Relaxed structures: Pm-3m YPd3(100) on P4mm BaTiO3(100)

1 cell of YPd3(100) on 1 of BaTiO3(100), with [001] along [010]; the film is strained by −1.1% and −2.6% in the plane and +1.9% along its normal. The learned potential PET-MAD placed the film on the substrate, for up to three pairs of terminations. DFT then relaxed up to 6 Å on each side of the interface, with the rest of the substrate held and the rest of the film rigid, and the same atoms of each slab alone.

The interface (5 Ba, 15 O, 9 Pd, 5 Ti and 3 Y atoms), relaxed in r2SCAN+rVV10:
37
Lattice="3.9762 0 0 0 4.0379 0 0 0 44.8" pbc="T T F"
O 1.981 1.968 7.23
Ba 0.01 0.02 7.275
O 3.968 1.98 9.14
Ti 2.004 2.074 9.123
O 1.986 3.969 9.133
Ba 0.004 0.014 11.18
O 1.986 1.972 11.17
O 0 1.974 13.14
Ti 1.988 2.087 13.14
O 1.988 3.953 13.14
Ba 0 0.013 15.129
O 1.988 1.974 15.129
O 0 1.974 17.117
Ti 1.988 2.087 17.117
O 1.988 3.953 17.117
Ba 0 0.013 19.105
O 1.988 1.974 19.105
O 0.014 1.974 21.112
Ti 1.969 2.07 21.066
O 1.994 3.958 21.107
Ba 3.975 4.029 23.04
O 1.993 1.979 23.113
Ti 1.99 2.006 25.078
O 0.002 1.993 25.192
O 1.99 4.006 25.165
Y 0.003 4.015 26.792
Pd 1.991 1.991 27.648
Pd 0.003 1.989 29.37
Pd 1.991 4.008 29.35
Y 0.003 4.008 31.415
Pd 1.991 1.989 31.458
Pd 0.003 1.99 33.49
Pd 1.991 4.008 33.489
Pd 1.991 1.992 35.562
Y 0.003 4.01 35.592
Pd 0.001 1.991 37.583
Pd 1.989 4.011 37.588

The strained slab of Pm-3m YPd3(100) alone (9 Pd and 3 Y atoms), relaxed in r2SCAN+rVV10:
12
Lattice="3.9762 0 0 0 4.0379 0 0 0 24" pbc="T T F"
Y 0.005 4.01 6.917
Pd 1.993 1.991 7.07
Pd 0.005 1.991 8.979
Pd 1.993 4.01 8.974
Pd 1.993 1.991 11.052
Y 0.005 4.01 11.057
Pd 0.006 1.991 13.105
Pd 1.993 4.01 13.104
Pd 1.993 1.994 15.177
Y 0.006 4.012 15.208
Pd 0.004 1.993 17.199
Pd 1.991 4.013 17.204

The interface (5 Ba, 15 O, 9 Pd, 5 Ti and 3 Y atoms), relaxed in r2SCAN+rVV10:
37
Lattice="3.9762 0 0 0 4.0379 0 0 0 44.8" pbc="T T F"
Ba 0.01 0.02 7.247
O 1.981 1.968 7.202
O 3.968 1.98 9.113
Ti 2.004 2.074 9.095
O 1.986 3.969 9.105
O 1.986 1.972 11.142
Ba 0.004 0.014 11.152
O 0 1.974 13.113
Ti 1.988 2.087 13.113
O 1.988 3.953 13.113
Ba 0 0.013 15.101
O 1.988 1.974 15.101
O 0 1.974 17.089
Ti 1.988 2.087 17.089
O 1.988 3.953 17.089
Ba 0 0.013 19.077
O 1.988 1.974 19.077
O 0.032 1.97 21.062
Ti 1.939 2.093 21.053
O 2 3.943 21.061
Ba 3.974 0.004 23.082
O 1.99 1.967 23.05
O 3.947 1.948 25
Ti 2.021 2.08 24.981
O 1.973 3.926 24.99
Pd 2.064 0.192 27.191
Pd 0.088 2.182 27.192
Y 0.069 0.147 29.225
Pd 2.052 2.157 29.253
Pd 2.055 0.139 31.306
Pd 0.065 2.16 31.307
Y 0.067 0.138 33.35
Pd 2.054 2.159 33.357
Pd 2.053 0.138 35.459
Pd 0.066 2.157 35.452
Pd 2.052 2.157 37.346
Y 0.064 0.142 37.612

The strained slab of Pm-3m YPd3(100) alone (9 Pd and 3 Y atoms), relaxed in r2SCAN+rVV10:
12
Lattice="3.9762 0 0 0 4.0379 0 0 0 24" pbc="T T F"
Pd 2.043 0.106 6.795
Pd 0.055 2.125 6.796
Y 0.056 0.106 8.813
Pd 2.044 2.125 8.819
Pd 2.044 0.106 10.896
Pd 0.056 2.125 10.894
Y 0.057 0.105 12.943
Pd 2.044 2.126 12.95
Pd 0.056 2.124 15.045
Pd 2.043 0.105 15.052
Pd 2.042 2.123 16.939
Y 0.055 0.108 17.205

The interface (5 Ba, 15 O, 9 Pd, 5 Ti and 3 Y atoms), relaxed in r2SCAN+rVV10:
37
Lattice="3.9762 0 0 0 4.0379 0 0 0 44.8" pbc="T T F"
O 0.096 1.929 6.978
O 2.035 3.887 7
Ti 1.912 2.096 7.11
Ba 3.957 0.009 8.911
O 2.011 1.966 8.99
O 0.048 1.962 10.978
Ti 1.919 2.101 10.995
O 2.007 3.935 10.98
Ba 0 0.013 12.963
O 1.988 1.974 12.963
O 0 1.974 14.951
Ti 1.988 2.087 14.951
O 1.988 3.953 14.951
Ba 0 0.013 16.94
O 1.988 1.974 16.94
O 0 1.974 18.928
Ti 1.988 2.087 18.928
O 1.988 3.953 18.928
Ba 3.974 0.009 20.898
O 1.99 1.979 20.939
O 0.009 1.99 22.922
Ti 1.975 2.06 22.903
O 1.99 3.973 22.914
Ba 3.974 4.032 24.757
O 1.99 1.989 24.972
Y 1.988 2.001 27.263
Pd 0 4.02 27.767
Pd 0 2.002 29.546
Pd 1.988 4.021 29.557
Y 1.988 2.002 31.596
Pd 0 4.021 31.637
Pd 3.976 2.002 33.664
Pd 1.988 4.021 33.666
Pd 3.975 4.024 35.738
Y 1.988 2.004 35.768
Pd 3.974 2.005 37.764
Pd 1.986 4.023 37.759
